Relaxed structures from a DFT study of these cases:
- Si vacancy in PtSi (Pnma)
- interstitial Pt in PtSi (Pnma)
- interstitial Si in PtSi (Pnma)
- Pt on Si's site in PtSi (Pnma)
- Si on Pt's site in PtSi (Pnma)
- Pt vacancy in PtSi (Pnma)

They can include metastable forms and reference structures, such as a clean host or a free molecule. Learned potentials proposed many of the starting structures, and made any amorphous part.

A periodic cell (96 Pt and 97 Si atoms), relaxed in PBEsol:
193
Lattice="-11.1608 10.8233 0 11.1608 10.8233 0 0 -10.8233 -11.8373" pbc="T T T"
Si -6.584 -0.905 -11.357
Si -1.01 -8.124 -11.331
Si -0.991 -4.522 -11.335
Si 4.607 -4.504 -11.348
Si -0.988 -0.915 -11.327
Si 4.599 -0.908 -11.346
Si -6.55 2.714 -11.338
Si -0.992 2.698 -11.325
Si 4.586 2.686 -11.329
Si -0.983 6.308 -11.312
Si 4.598 6.306 -11.326
Si -1.045 9.955 -11.234
Pt -2.817 -6.305 -10.713
Pt 2.804 -6.316 -10.701
Pt -2.8 -2.694 -10.717
Pt 2.781 -2.695 -10.693
Pt -8.36 0.881 -10.704
Pt -2.804 0.915 -10.728
Pt 2.772 0.893 -10.684
Pt 8.344 0.886 -10.693
Pt -2.792 4.52 -10.711
Pt 2.783 4.505 -10.691
Pt -2.796 8.103 -10.686
Pt 2.762 8.118 -10.714
Pt -0.01 -6.352 -10.037
Pt -5.603 -2.704 -10.025
Pt -0.009 -2.735 -10.009
Pt 5.569 -2.706 -10.016
Pt -5.591 0.898 -10.026
Pt -0.014 0.877 -9.99
Pt 5.557 0.887 -10.008
Pt -5.575 4.518 -10.022
Pt -0.01 4.502 -9.989
Pt 5.559 4.494 -10.012
Pt -0.014 8.126 -9.991
Pt -0.011 11.764 -9.945
Si -3.823 -4.5 -9.422
Si 1.831 -4.52 -9.383
Si -3.802 -0.897 -9.415
Si 7.374 -0.913 -9.37
Si -9.354 2.701 -9.376
Si -3.79 2.712 -9.403
Si 1.805 2.703 -9.367
Si 7.366 2.704 -9.381
Si -3.779 6.309 -9.373
Si 1.789 6.317 -9.386
Si 1.787 9.922 -9.382
Si 1.808 -0.91 -9.348
Si -1.805 -2.716 -8.388
Si 3.778 -2.703 -8.371
Si -7.376 0.888 -8.389
Si -1.824 0.912 -8.406
Si 3.772 0.894 -8.361
Si -7.367 4.497 -8.388
Si -1.811 4.521 -8.389
Si 3.773 4.517 -8.38
Si 9.333 4.489 -8.417
Si -1.8 8.116 -8.37
Si 3.763 8.122 -8.395
Si -1.819 11.722 -8.366
Pt -0.008 -4.605 -7.836
Pt -5.595 -0.91 -7.755
Pt -5.579 2.709 -7.761
Pt 0.004 2.717 -7.757
Pt 5.549 6.318 -7.759
Pt 0.03 -0.973 -7.717
Pt 5.593 -0.914 -7.737
Pt 5.58 2.688 -7.745
Pt -5.566 6.312 -7.745
Pt 0.015 6.32 -7.733
Pt 0.014 9.933 -7.727
Pt 0.015 13.533 -7.716
Pt -2.845 -0.912 -7.113
Pt -8.353 2.68 -7.067
Pt -2.815 2.727 -7.083
Pt 2.801 2.733 -7.055
Pt 8.374 2.693 -7.064
Pt -8.349 6.293 -7.066
Pt -2.778 6.318 -7.053
Pt 2.794 6.324 -7.059
Pt 8.279 6.312 -7.125
Pt -2.778 9.915 -7.051
Pt 2.796 9.92 -7.058
Pt 2.813 -0.901 -7.027
Si 0.971 -2.834 -6.407
Si -4.639 0.905 -6.438
Si 0.996 0.932 -6.42
Si 6.573 0.897 -6.417
Si -10.138 4.491 -6.425
Si -4.598 4.509 -6.422
Si 0.994 4.521 -6.419
Si 6.522 4.5 -6.434
Si -4.579 8.111 -6.414
Si 0.989 8.126 -6.414
Si 6.566 8.116 -6.414
Si 0.986 11.727 -6.407
Si -1.093 -0.525 -5.612
Si 10.045 6.052 -5.644
Si -1.032 2.861 -5.498
Si -6.562 2.694 -5.43
Si 4.605 2.723 -5.419
Si -6.541 6.294 -5.425
Si 4.587 6.335 -5.424
Si -0.988 6.351 -5.424
Si -6.548 9.907 -5.417
Si -0.991 9.926 -5.421
Si 4.582 9.917 -5.426
Si -0.993 13.506 -5.418
Pt -2.875 0.933 -4.798
Pt 2.812 0.988 -4.806
Pt -8.352 4.441 -4.787
Pt -2.81 4.519 -4.787
Pt 2.773 4.528 -4.777
Pt 8.317 4.477 -4.811
Pt -8.281 8.028 -4.812
Pt -2.784 8.116 -4.781
Pt 2.779 8.119 -4.783
Pt 8.395 8.083 -4.779
Pt -2.795 11.723 -4.785
Pt 2.774 11.718 -4.783
Pt 0.073 -3.495 -4.215
Pt -0.056 1.288 -4.083
Pt -5.581 4.498 -4.092
Pt 5.561 4.531 -4.101
Pt -0.015 4.593 -4.089
Pt -5.533 8.111 -4.083
Pt -0.008 8.147 -4.09
Pt 5.584 8.131 -4.108
Pt -5.573 11.728 -4.094
Pt -0.009 11.703 -4.082
Pt 5.556 11.72 -4.107
Pt -0.003 15.275 -4.087
Si 0.009 -1.249 -3.85
Si 2.192 -0.892 -3.508
Si 7.407 6.318 -3.471
Si -3.772 9.924 -3.454
Si 7.432 9.89 -3.467
Si -3.785 13.518 -3.453
Si -3.798 2.731 -3.443
Si 1.822 2.753 -3.427
Si -9.215 6.196 -3.386
Si -3.772 6.317 -3.448
Si 1.807 6.332 -3.447
Si 1.807 9.919 -3.447
Si 1.791 13.507 -3.447
Si -1.854 0.935 -2.452
Si -1.811 4.522 -2.451
Si 3.794 4.531 -2.456
Si -7.353 8.079 -2.466
Si -1.794 8.123 -2.454
Si 3.798 8.124 -2.465
Si 9.506 8.101 -2.527
Si -7.363 11.748 -2.451
Si -1.798 11.731 -2.457
Si 3.786 11.714 -2.46
Si -1.81 15.341 -2.468
Si 3.812 15.296 -2.439
Pt 0.019 2.85 -1.768
Pt -5.558 6.299 -1.816
Pt 5.616 6.334 -1.837
Pt 0.024 6.366 -1.811
Pt -5.568 9.931 -1.815
Pt 0.019 9.926 -1.806
Pt 5.605 9.925 -1.837
Pt 0.023 13.498 -1.8
Pt 5.582 13.508 -1.819
Pt -5.564 13.559 -1.826
Pt 0.028 17.076 -1.709
Pt -0.08 -0.66 -1.589
Pt -8.394 9.883 -1.167
Pt -2.802 2.705 -1.124
Pt 2.825 2.704 -1.127
Pt -2.773 6.322 -1.136
Pt 2.817 6.322 -1.128
Pt -2.772 9.927 -1.143
Pt 2.811 9.92 -1.131
Pt 8.345 9.854 -1.136
Pt -2.77 13.544 -1.146
Pt 2.802 13.513 -1.121
Pt 2.827 17.12 -1.114
Pt -2.767 17.168 -1.148
Si -4.604 4.498 -0.496
Si 1.004 4.578 -0.467
Si -4.591 8.122 -0.504
Si 0.997 8.135 -0.482
Si 6.584 8.122 -0.501
Si -4.591 11.741 -0.512
Si 0.989 11.712 -0.474
Si 6.577 11.709 -0.497
Si 0.993 15.285 -0.451
Si -4.565 15.358 -0.514
Si 0.96 18.986 -0.504
Si 0.997 1.05 -0.409

A periodic cell (97 Pt and 96 Si atoms), relaxed in PBEsol:
193
Lattice="-11.1608 10.8233 0 11.1608 10.8233 0 0 -10.8233 -11.8373" pbc="T T T"
Si 4.595 -4.524 -11.35
Si -0.962 9.88 -11.357
Si -0.987 -8.14 -11.329
Si -0.988 -4.535 -11.339
Si -6.535 -0.923 -11.315
Si -0.988 -0.932 -11.333
Si 4.581 -0.928 -11.332
Si -6.568 2.689 -11.336
Si -0.992 2.666 -11.338
Si 4.592 2.674 -11.345
Si -0.992 6.256 -11.313
Si 4.6 6.29 -11.33
Pt 2.778 -6.268 -10.702
Pt -2.811 -6.216 -10.699
Pt 2.778 -2.671 -10.707
Pt -2.803 -2.641 -10.701
Pt -8.38 0.963 -10.7
Pt -2.805 0.955 -10.703
Pt 2.778 0.956 -10.706
Pt 8.341 1.031 -10.651
Pt -2.812 4.541 -10.697
Pt 2.78 4.559 -10.697
Pt -2.811 8.146 -10.653
Pt 2.803 8.167 -10.688
Pt -0.008 -6.362 -10.015
Pt -5.587 -2.757 -10.005
Pt -0.018 -2.766 -10.019
Pt 5.57 -2.748 -10.023
Pt -0.017 0.845 -10.017
Pt 5.566 0.847 -10.02
Pt -5.594 0.866 -10.008
Pt -0.009 4.432 -10.005
Pt -5.601 4.478 -10.016
Pt 5.557 4.45 -10.011
Pt -0.011 8.043 -9.996
Pt -0.016 11.658 -10.011
Si -3.784 -4.472 -9.379
Si 1.8 -4.489 -9.375
Si -3.776 -0.868 -9.375
Si 1.836 -0.879 -9.397
Si 7.39 -0.858 -9.378
Si -9.367 2.732 -9.38
Si -3.787 2.733 -9.378
Si 1.805 2.725 -9.369
Si 7.382 2.781 -9.356
Si -3.781 6.324 -9.365
Si 1.801 6.333 -9.37
Si 1.794 9.947 -9.389
Si -1.81 -2.698 -8.379
Si 3.79 -2.691 -8.388
Si -7.397 0.932 -8.384
Si -1.813 0.945 -8.381
Si 3.788 0.925 -8.387
Si -7.391 4.534 -8.386
Si 3.765 4.52 -8.381
Si 9.365 4.503 -8.401
Si -1.803 4.559 -8.394
Si -1.806 8.141 -8.373
Si 3.769 8.128 -8.375
Si -1.801 11.748 -8.381
Pt 0.064 -0.967 -7.788
Pt -5.587 -0.945 -7.758
Pt -5.587 2.675 -7.757
Pt 5.572 6.253 -7.757
Pt 0.014 -4.548 -7.741
Pt 5.609 -0.947 -7.744
Pt 0.011 2.63 -7.743
Pt 5.591 2.658 -7.742
Pt 0.008 6.242 -7.736
Pt -5.57 6.278 -7.743
Pt 0.004 9.86 -7.748
Pt 0.007 13.482 -7.747
Pt -2.759 -0.851 -7.079
Pt 2.833 -0.86 -7.068
Pt 2.805 2.738 -7.053
Pt -8.378 2.756 -7.059
Pt -2.788 2.825 -7.092
Pt 2.783 6.343 -7.053
Pt 8.376 6.273 -7.11
Pt -8.353 6.355 -7.057
Pt -2.778 6.377 -7.05
Pt -2.773 9.971 -7.052
Pt 2.778 9.965 -7.069
Pt 8.383 2.733 -7.049
Si -4.645 0.883 -6.46
Si 6.5 8.076 -6.471
Si 1.018 -2.745 -6.421
Si 1.027 0.869 -6.432
Si 6.582 0.88 -6.422
Si -10.186 4.489 -6.416
Si -4.601 4.496 -6.416
Si 0.973 4.46 -6.413
Si 6.566 4.481 -6.414
Si -4.582 8.097 -6.418
Si 0.98 8.083 -6.424
Si 0.979 11.695 -6.427
Si -0.881 -0.953 -5.561
Si -6.594 2.716 -5.444
Si -1.008 2.662 -5.435
Si 4.606 2.694 -5.423
Si -6.564 6.294 -5.423
Si -0.987 6.279 -5.423
Si 4.565 6.255 -5.44
Si 10.14 6.297 -5.425
Si -6.544 9.902 -5.424
Si -0.984 9.888 -5.427
Si 4.547 9.896 -5.446
Si -0.987 13.495 -5.428
Pt -2.909 1.112 -4.899
Pt 8.246 7.985 -4.947
Pt 2.849 0.936 -4.795
Pt 2.76 4.535 -4.783
Pt 8.36 4.525 -4.778
Pt -8.394 4.551 -4.786
Pt -2.808 4.592 -4.778
Pt -8.336 8.166 -4.794
Pt -2.793 8.17 -4.783
Pt 2.752 8.153 -4.786
Pt -2.793 11.768 -4.781
Pt 2.754 11.77 -4.786
Pt 0.079 -2.852 -4.11
Pt 0.12 0.939 -4.139
Pt -5.597 4.471 -4.097
Pt -0.03 4.452 -4.095
Pt 5.576 4.479 -4.092
Pt -5.572 8.073 -4.093
Pt -0.018 8.057 -4.097
Pt 5.492 8.054 -4.106
Pt -5.562 11.69 -4.093
Pt -0.019 11.667 -4.101
Pt 5.495 11.7 -4.117
Pt -0.025 15.261 -4.103
Si 7.052 9.891 -3.671
Si 1.887 -0.873 -3.461
Si 1.815 2.713 -3.459
Si -9.325 6.33 -3.457
Si 1.789 6.318 -3.456
Si -3.776 6.355 -3.451
Si -3.767 9.945 -3.458
Si 1.788 9.939 -3.46
Si -3.775 13.544 -3.452
Si 1.789 13.554 -3.455
Pt -1.812 -0.896 -3.432
Si -3.803 2.76 -3.446
Si 7.386 6.333 -3.443
Si 3.784 4.539 -2.467
Si -1.813 4.566 -2.461
Si -7.354 8.141 -2.462
Si 3.741 8.126 -2.453
Si -1.798 8.155 -2.465
Si -1.801 11.747 -2.465
Si -7.346 11.773 -2.466
Si 3.745 11.759 -2.456
Si -1.809 15.345 -2.461
Si 3.78 15.353 -2.463
Si -1.81 1.163 -2.412
Si 9.566 7.999 -2.2
Pt 0.028 2.639 -1.808
Pt -5.556 6.268 -1.823
Pt 0.004 6.257 -1.822
Pt 5.579 6.281 -1.826
Pt -5.532 9.876 -1.821
Pt 0.014 9.862 -1.822
Pt 5.551 9.882 -1.821
Pt -5.555 13.495 -1.823
Pt 0.001 13.453 -1.825
Pt 5.569 13.485 -1.828
Pt 0.05 17.01 -1.812
Pt 0.245 -1.055 -1.706
Pt -2.824 2.847 -1.082
Pt 2.82 2.76 -1.142
Pt 2.789 6.347 -1.131
Pt -2.775 6.397 -1.135
Pt -8.25 9.993 -1.132
Pt -2.766 9.978 -1.135
Pt 2.799 9.965 -1.134
Pt -2.777 13.568 -1.135
Pt 2.791 13.58 -1.131
Pt -2.816 17.15 -1.091
Pt 2.836 17.19 -1.134
Pt 8.305 10.02 -0.921
Si 1.007 0.877 -0.481
Si -4.622 4.496 -0.482
Si 0.991 4.484 -0.495
Si -4.587 8.093 -0.489
Si 0.984 8.084 -0.494
Si 6.589 8.128 -0.508
Si -4.587 11.711 -0.492
Si 0.985 11.688 -0.492
Si 6.562 11.706 -0.499
Si -4.606 15.318 -0.493
Si 0.993 15.255 -0.473
Si 1.024 18.801 -0.429

A periodic cell (96 Pt and 95 Si atoms), relaxed in PBEsol:
191
Lattice="-11.1608 10.8233 0 11.1608 10.8233 0 0 -10.8233 -11.8373" pbc="T T T"
Si 4.608 -4.502 -11.356
Si 4.608 -0.91 -11.356
Si -1.004 6.331 -11.389
Si -1.004 9.903 -11.389
Si -0.983 -8.128 -11.338
Si -0.991 -4.512 -11.338
Si -6.584 -0.904 -11.344
Si -0.991 -0.9 -11.338
Si -6.569 2.71 -11.342
Si -0.983 2.717 -11.338
Si 4.592 2.701 -11.342
Si 4.577 6.316 -11.344
Pt -2.805 -6.317 -10.709
Pt 2.777 -6.306 -10.7
Pt -2.807 -2.706 -10.705
Pt 2.781 -2.706 -10.701
Pt -8.394 0.907 -10.706
Pt -2.805 0.905 -10.709
Pt 2.777 0.895 -10.7
Pt 8.364 0.934 -10.654
Pt -2.796 4.478 -10.654
Pt 2.767 4.504 -10.706
Pt -2.797 8.117 -10.695
Pt 2.739 8.117 -10.724
Pt -0.014 -6.317 -10.017
Pt -5.607 -2.706 -10.024
Pt -0.016 -2.706 -10.015
Pt 5.575 -2.706 -10.026
Pt -5.601 0.898 -10.019
Pt -0.014 0.905 -10.017
Pt 5.566 0.897 -10.021
Pt -5.594 4.515 -10.021
Pt -0.017 4.532 -10.019
Pt 5.56 4.514 -10.019
Pt -0.022 8.117 -10.023
Pt -0.017 11.703 -10.019
Si -3.782 -4.513 -9.386
Si 1.793 -4.504 -9.372
Si -3.782 -0.898 -9.386
Si 1.793 -0.907 -9.372
Si 7.385 -0.899 -9.375
Si -9.366 2.708 -9.38
Si -3.786 2.688 -9.364
Si 1.795 2.703 -9.38
Si 7.374 2.724 -9.364
Si -3.776 6.311 -9.375
Si 1.787 6.317 -9.387
Si 1.787 9.918 -9.387
Si -1.801 -2.706 -8.374
Si 3.788 -2.706 -8.384
Si -7.384 0.905 -8.383
Si -1.793 0.913 -8.381
Si 3.782 0.895 -8.381
Si -7.379 4.517 -8.381
Si -1.793 4.511 -8.365
Si 3.777 4.506 -8.383
Si 9.367 4.499 -8.381
Si -1.797 8.117 -8.381
Si 3.768 8.117 -8.397
Si -1.793 11.724 -8.365
Pt 0.013 -4.498 -7.729
Pt -5.567 -0.907 -7.749
Pt 0.013 -0.913 -7.729
Pt 5.596 -0.902 -7.743
Pt -5.571 2.699 -7.74
Pt 0.016 2.705 -7.74
Pt 5.59 2.712 -7.74
Pt -5.564 6.313 -7.743
Pt 0.014 6.316 -7.736
Pt 5.593 6.318 -7.749
Pt 0.014 9.919 -7.736
Pt 0.016 13.53 -7.74
Pt -2.774 -0.882 -7.077
Pt 2.799 -0.907 -7.058
Pt -8.354 2.714 -7.056
Pt 2.806 2.697 -7.056
Pt -8.362 6.319 -7.058
Pt 2.807 6.312 -7.061
Pt 8.387 6.294 -7.077
Pt 2.807 9.923 -7.061
Pt -2.78 2.709 -7.046
Pt 8.38 2.702 -7.046
Pt -2.774 6.318 -7.046
Pt -2.774 9.917 -7.046
Si 0.959 -2.706 -6.362
Si -4.59 0.894 -6.414
Si 0.977 0.891 -6.411
Si 6.569 0.904 -6.416
Si -10.183 4.521 -6.411
Si -4.591 4.508 -6.416
Si 0.992 4.508 -6.418
Si 6.57 4.518 -6.414
Si -4.587 8.117 -6.418
Si 0.994 8.117 -6.415
Si 6.585 8.117 -6.428
Si 0.992 11.727 -6.418
Si -1.043 -0.941 -5.371
Si -6.574 2.697 -5.412
Si -0.994 2.695 -5.415
Si 4.587 2.715 -5.412
Si -6.575 6.312 -5.42
Si -0.989 6.312 -5.414
Si 4.599 6.318 -5.424
Si 10.118 6.352 -5.371
Si -6.575 9.923 -5.42
Si -0.989 9.923 -5.414
Si 4.599 9.917 -5.424
Si -0.994 13.54 -5.415
Pt -2.814 0.896 -4.774
Pt 2.767 0.887 -4.781
Pt -8.394 4.525 -4.781
Pt -2.809 4.505 -4.775
Pt 2.776 4.505 -4.784
Pt 8.347 4.516 -4.774
Pt -8.362 8.117 -4.788
Pt -2.806 8.117 -4.774
Pt 2.783 8.117 -4.787
Pt 8.34 8.117 -4.825
Pt -2.809 11.73 -4.775
Pt 2.776 11.73 -4.784
Pt -0.035 -2.706 -4.103
Pt -0.028 0.886 -4.101
Pt -5.601 4.504 -4.096
Pt -0.016 4.503 -4.097
Pt 5.577 4.521 -4.104
Pt -5.589 8.117 -4.095
Pt -0.01 8.117 -4.093
Pt 5.579 8.117 -4.112
Pt -5.601 11.731 -4.096
Pt -0.016 11.732 -4.097
Pt 5.577 11.714 -4.104
Pt -0.028 15.349 -4.101
Si 1.758 -0.929 -3.459
Si -3.778 2.693 -3.454
Si 1.798 2.699 -3.462
Si -9.402 6.34 -3.459
Si -3.782 6.309 -3.456
Si 1.805 6.313 -3.46
Si -3.782 9.926 -3.456
Si 1.805 9.922 -3.46
Si -3.778 13.542 -3.454
Si 1.798 13.536 -3.462
Si 7.501 6.396 -3.398
Si 7.501 9.839 -3.398
Si -1.801 0.84 -2.45
Si -1.797 4.497 -2.456
Si 3.796 4.516 -2.466
Si -7.385 8.117 -2.466
Si -1.797 8.117 -2.458
Si 3.803 8.117 -2.47
Si -7.391 11.722 -2.465
Si -1.797 11.738 -2.456
Si 3.796 11.719 -2.466
Si 3.77 15.337 -2.465
Si -1.801 15.395 -2.45
Pt -0.013 -0.874 -1.817
Pt 0.018 2.7 -1.822
Pt -5.567 6.31 -1.823
Pt 0.022 6.312 -1.821
Pt 5.601 6.32 -1.843
Pt -5.567 9.925 -1.823
Pt 0.022 9.923 -1.821
Pt 5.601 9.915 -1.843
Pt -5.561 13.543 -1.823
Pt 0.018 13.535 -1.822
Pt 5.6 13.515 -1.823
Pt -0.013 17.109 -1.817
Pt -2.767 2.681 -1.139
Pt 2.808 2.715 -1.141
Pt -2.772 6.308 -1.14
Pt 2.814 6.319 -1.141
Pt -8.36 9.922 -1.146
Pt -2.772 9.926 -1.14
Pt 2.814 9.916 -1.141
Pt 8.328 9.961 -1.1
Pt 2.808 13.52 -1.141
Pt -2.767 13.554 -1.139
Pt -2.833 17.097 -1.1
Pt 2.8 17.136 -1.146
Si 0.931 18.941 -0.556
Si 0.988 0.885 -0.509
Si -4.59 4.502 -0.503
Si 0.996 4.506 -0.502
Si -4.592 8.117 -0.502
Si 0.996 8.117 -0.498
Si 6.633 8.117 -0.542
Si -4.59 11.733 -0.503
Si 0.996 11.729 -0.502
Si 6.602 11.712 -0.502
Si -4.558 15.346 -0.502
Si 0.988 15.35 -0.509

A periodic cell (95 Pt and 96 Si atoms), relaxed in PBEsol:
191
Lattice="-11.1608 10.8233 0 11.1608 10.8233 0 0 -10.8233 -11.8373" pbc="T T T"
Si 4.604 -4.501 -11.355
Si 4.604 -0.91 -11.355
Si -0.992 -8.128 -11.339
Si -0.985 -4.516 -11.343
Si -6.575 -0.902 -11.344
Si -0.985 -0.896 -11.343
Si -6.566 2.709 -11.347
Si -0.992 2.716 -11.339
Si 4.594 2.702 -11.347
Si -0.987 6.331 -11.343
Si 4.585 6.314 -11.344
Si -0.987 9.904 -11.343
Pt -2.805 -6.304 -10.714
Pt 2.778 -6.311 -10.706
Pt -2.799 -2.706 -10.709
Pt 2.777 -2.706 -10.701
Pt -8.391 0.905 -10.703
Pt -2.805 0.892 -10.714
Pt 2.778 0.899 -10.706
Pt 8.348 0.934 -10.665
Pt -2.812 4.478 -10.665
Pt 2.769 4.507 -10.703
Pt -2.8 8.117 -10.658
Pt 2.771 8.117 -10.703
Pt -0.011 -6.331 -10.018
Pt -5.589 -2.706 -10.025
Pt -0.009 -2.706 -10.021
Pt 5.561 -2.706 -10.015
Pt -5.598 0.905 -10.021
Pt -0.011 0.919 -10.018
Pt 5.563 0.889 -10.031
Pt -5.598 4.523 -10.031
Pt -0.022 4.532 -10.02
Pt 5.563 4.507 -10.021
Pt -0.007 8.117 -10.009
Pt -0.022 11.703 -10.02
Si -3.782 -4.505 -9.385
Si 1.796 -4.511 -9.376
Si -3.782 -0.907 -9.385
Si 1.796 -0.901 -9.376
Si 7.387 -0.891 -9.362
Si -9.364 2.706 -9.38
Si -3.784 2.681 -9.369
Si 1.797 2.706 -9.38
Si 7.377 2.731 -9.369
Si -3.774 6.303 -9.362
Si 1.802 6.315 -9.372
Si 1.802 9.92 -9.372
Si -1.792 -2.706 -8.39
Si 3.778 -2.706 -8.375
Si -7.373 0.9 -8.379
Si -1.798 0.889 -8.388
Si 3.784 0.896 -8.384
Si -7.377 4.516 -8.384
Si -1.801 4.486 -8.357
Si 3.788 4.512 -8.379
Si 9.363 4.523 -8.388
Si -1.797 8.117 -8.356
Si 3.799 8.117 -8.374
Si -1.801 11.749 -8.357
Pt 0.004 -4.515 -7.747
Pt -5.558 -0.925 -7.74
Pt 0.004 -0.896 -7.747
Pt 5.595 -0.901 -7.74
Pt -5.568 2.707 -7.745
Pt 0.012 2.723 -7.742
Pt 5.593 2.705 -7.745
Pt -5.566 6.313 -7.74
Pt 0.014 6.323 -7.735
Pt 5.603 6.336 -7.74
Pt 0.014 9.912 -7.735
Pt 0.012 13.512 -7.742
Pt -2.784 -0.948 -7.072
Pt 2.797 -0.902 -7.054
Pt -8.358 2.713 -7.062
Pt 2.803 2.699 -7.062
Pt -8.364 6.314 -7.054
Pt 2.813 6.314 -7.055
Pt 8.377 6.359 -7.072
Pt 2.813 9.921 -7.055
Pt -2.783 2.649 -7.031
Pt 8.378 2.763 -7.031
Pt -2.775 6.295 -7.035
Pt -2.775 9.939 -7.035
Si 0.964 -2.706 -6.417
Si -4.596 0.882 -6.414
Si 0.967 0.899 -6.407
Si 6.574 0.909 -6.415
Si -10.194 4.513 -6.407
Si -4.587 4.503 -6.415
Si 0.99 4.515 -6.416
Si 6.565 4.53 -6.414
Si -4.591 8.117 -6.414
Si 1.008 8.117 -6.409
Si 0.99 11.719 -6.416
Si 6.742 8.117 -6.336
Si -1.031 -0.919 -5.402
Si -6.578 2.718 -5.425
Si -1.005 2.697 -5.413
Si 4.583 2.693 -5.425
Si -6.58 6.313 -5.419
Si -0.989 6.312 -5.412
Si 4.614 6.305 -5.432
Si 10.13 6.33 -5.402
Si -6.58 9.922 -5.419
Si -0.989 9.923 -5.412
Si 4.614 9.93 -5.432
Si -1.005 13.537 -5.413
Pt -2.827 0.735 -4.76
Pt 2.773 0.896 -4.787
Pt -8.388 4.515 -4.787
Pt -2.809 4.459 -4.771
Pt 2.771 4.512 -4.787
Pt 8.334 4.677 -4.76
Pt -8.426 8.117 -4.773
Pt -2.808 8.117 -4.777
Pt 2.812 8.117 -4.777
Pt 2.771 11.723 -4.787
Pt -2.809 11.776 -4.771
Pt 5.634 8.117 -4.151
Pt -0.088 -2.706 -4.127
Pt -0.029 0.922 -4.097
Pt -5.593 4.514 -4.098
Pt -0.017 4.51 -4.093
Pt 5.552 4.468 -4.106
Pt -5.614 8.117 -4.1
Pt 0 8.117 -4.095
Pt -5.593 11.72 -4.098
Pt -0.017 11.725 -4.093
Pt 5.552 11.767 -4.106
Pt -0.029 15.313 -4.097
Si 1.777 -0.898 -3.46
Si -3.77 2.632 -3.471
Si 1.799 2.704 -3.462
Si -9.384 6.309 -3.46
Si -3.779 6.301 -3.467
Si 1.809 6.316 -3.461
Si 7.437 6.535 -3.496
Si 7.437 9.7 -3.496
Si -3.779 9.934 -3.467
Si 1.809 9.919 -3.461
Si 1.799 13.531 -3.462
Si -3.77 13.603 -3.471
Si 9.181 8.117 -2.705
Si -1.802 4.503 -2.461
Si 3.791 4.513 -2.463
Si -7.392 8.117 -2.461
Si -1.796 8.117 -2.467
Si 3.81 8.117 -2.475
Si -7.384 11.72 -2.467
Si -1.802 11.732 -2.461
Si 3.791 11.722 -2.463
Si 3.777 15.338 -2.467
Si -1.818 0.873 -2.447
Si -1.818 15.362 -2.447
Pt 5.63 6.32 -1.852
Pt 5.63 9.914 -1.852
Pt -0.009 -0.904 -1.835
Pt 0.016 2.703 -1.819
Pt -5.564 6.314 -1.826
Pt 0.024 6.311 -1.824
Pt -5.564 9.921 -1.826
Pt 0.024 9.924 -1.824
Pt -5.562 13.535 -1.825
Pt 0.016 13.532 -1.819
Pt 5.599 13.523 -1.825
Pt -0.009 17.139 -1.835
Pt -2.774 2.707 -1.138
Pt 2.807 2.707 -1.143
Pt -2.77 6.315 -1.146
Pt 2.828 6.321 -1.144
Pt -8.368 9.924 -1.138
Pt -2.77 9.92 -1.146
Pt 2.828 9.914 -1.144
Pt 8.387 9.908 -1.077
Pt -2.774 13.528 -1.138
Pt 2.807 13.528 -1.143
Pt -2.774 17.15 -1.077
Pt 2.793 17.134 -1.138
Si 0.982 0.886 -0.507
Si -4.591 4.508 -0.508
Si 0.996 4.507 -0.504
Si -4.589 8.117 -0.507
Si 1.002 8.117 -0.508
Si 6.593 8.117 -0.487
Si -4.591 11.727 -0.508
Si 0.996 11.728 -0.504
Si 6.603 11.708 -0.521
Si 0.982 15.349 -0.507
Si -4.557 15.35 -0.521
Si 0.975 18.941 -0.512
